Relaxed structures: Sc5Sn2Sb

One point defect at a time was put into Sc5Sn2Sb: Sb-on-Sn antisite; H interstitial. The perfect cell has 32 atoms. Its lattice was held, and the atoms relaxed.

Sc5Sn2Sb (I4/mcm), relaxed in r2SCAN:
{"group": "I4/mcm", "cell": {"a": 7.651, "c": 12.781}, "sites": [["Sb", "4a", 0, 0, 0.25], ["Sc", "4c", 0, 0, 0], ["Sc", "16l", 0.1534, 0.3466, 0.3477], ["Sn", "8h", 0.1462, 0.3538, 0]]}

Sc5Sn2Sb (I4/mcm), relaxed in PBEsol:
{"group": "I4/mcm", "cell": {"a": 7.58, "c": 12.563}, "sites": [["Sb", "4a", 0, 0, 0.25], ["Sc", "4c", 0, 0, 0], ["Sc", "16l", 0.1544, 0.3456, 0.3466], ["Sn", "8h", 0.1453, 0.3547, 0]]}

A neutral Sb-on-Sn antisite in Sc5Sn2Sb (I4/mcm), 32-atom cell, relaxed in r2SCAN:
{"group": "Amm2", "cell": {"a": 12.781, "b": 10.82, "c": 10.82}, "sites": [["Sb", "2b", 0.5, 0, 0.6482], ["Sb", "8f", 0.2506, 0.2493, 0.7499], ["Sc", "4c", 0.1506, 0, 0.6535], ["Sc", "4c", 0.1523, 0, 0.3464], ["Sc", "4c", 0.3466, 0, 0.8465], ["Sc", "4c", 0.347, 0, 0.1531], ["Sc", "4d", 0, 0.2499, 0.7497], ["Sc", "4e", 0.5, 0.2496, 0.7503], ["Sc", "8f", 0.1532, 0.1534, 0.0003], ["Sc", "8f", 0.3479, 0.1512, 0.5005], ["Sn", "2a", 0, 0, 0.1459], ["Sn", "2a", 0, 0, 0.8551], ["Sn", "2b", 0.5, 0, 0.3501], ["Sn", "4d", 0, 0.147, 0.4994], ["Sn", "4e", 0.5, 0.1462, 0.0001]]}

A neutral Sb-on-Sn antisite in Sc5Sn2Sb (I4/mcm), 32-atom cell, relaxed in PBEsol:
{"group": "Amm2", "cell": {"a": 12.563, "b": 10.719, "c": 10.719}, "sites": [["Sb", "2b", 0.5, 0, 0.6469], ["Sb", "8f", 0.2505, 0.2494, 0.75], ["Sc", "4c", 0.1515, 0, 0.6545], ["Sc", "4c", 0.1535, 0, 0.3456], ["Sc", "4c", 0.3457, 0, 0.8451], ["Sc", "4c", 0.346, 0, 0.1541], ["Sc", "4d", 0, 0.2499, 0.7497], ["Sc", "4e", 0.5, 0.2493, 0.7501], ["Sc", "8f", 0.1542, 0.1546, 0.0003], ["Sc", "8f", 0.3471, 0.1522, 0.5007], ["Sn", "2a", 0, 0, 0.1451], ["Sn", "2a", 0, 0, 0.8561], ["Sn", "2b", 0.5, 0, 0.3511], ["Sn", "4d", 0, 0.146, 0.4993], ["Sn", "4e", 0.5, 0.1452, 0]]}

A neutral H interstitial in Sc5Sn2Sb (I4/mcm), 32-atom cell, relaxed in r2SCAN:
{"group": "P-42m", "cell": {"a": 7.651, "c": 12.781}, "sites": [["H", "1a", 0, 0, 0], ["Sb", "2e", 0, 0.5, 0], ["Sb", "2f", 0, 0.5, 0.5], ["Sc", "4m", 0, 0.5, 0.2505], ["Sc", "4n", 0.1524, 0.1524, 0.4021], ["Sc", "4n", 0.1547, 0.1547, 0.0982], ["Sc", "4n", 0.3457, 0.3457, 0.5975], ["Sc", "4n", 0.347, 0.347, 0.9024], ["Sn", "4n", 0.1459, 0.1459, 0.7506], ["Sn", "4n", 0.3545, 0.3545, 0.251]]}

A neutral H interstitial in Sc5Sn2Sb (I4/mcm), 32-atom cell, relaxed in PBEsol:
{"group": "P-42m", "cell": {"a": 7.58, "c": 12.563}, "sites": [["H", "1a", 0, 0, 0], ["Sb", "2e", 0, 0.5, 0], ["Sb", "2f", 0, 0.5, 0.5], ["Sc", "4m", 0, 0.5, 0.2505], ["Sc", "4n", 0.1534, 0.1534, 0.403], ["Sc", "4n", 0.1557, 0.1557, 0.0971], ["Sc", "4n", 0.3446, 0.3446, 0.5962], ["Sc", "4n", 0.3461, 0.3461, 0.9034], ["Sn", "4n", 0.1451, 0.1451, 0.7505], ["Sn", "4n", 0.3555, 0.3555, 0.2511]]}
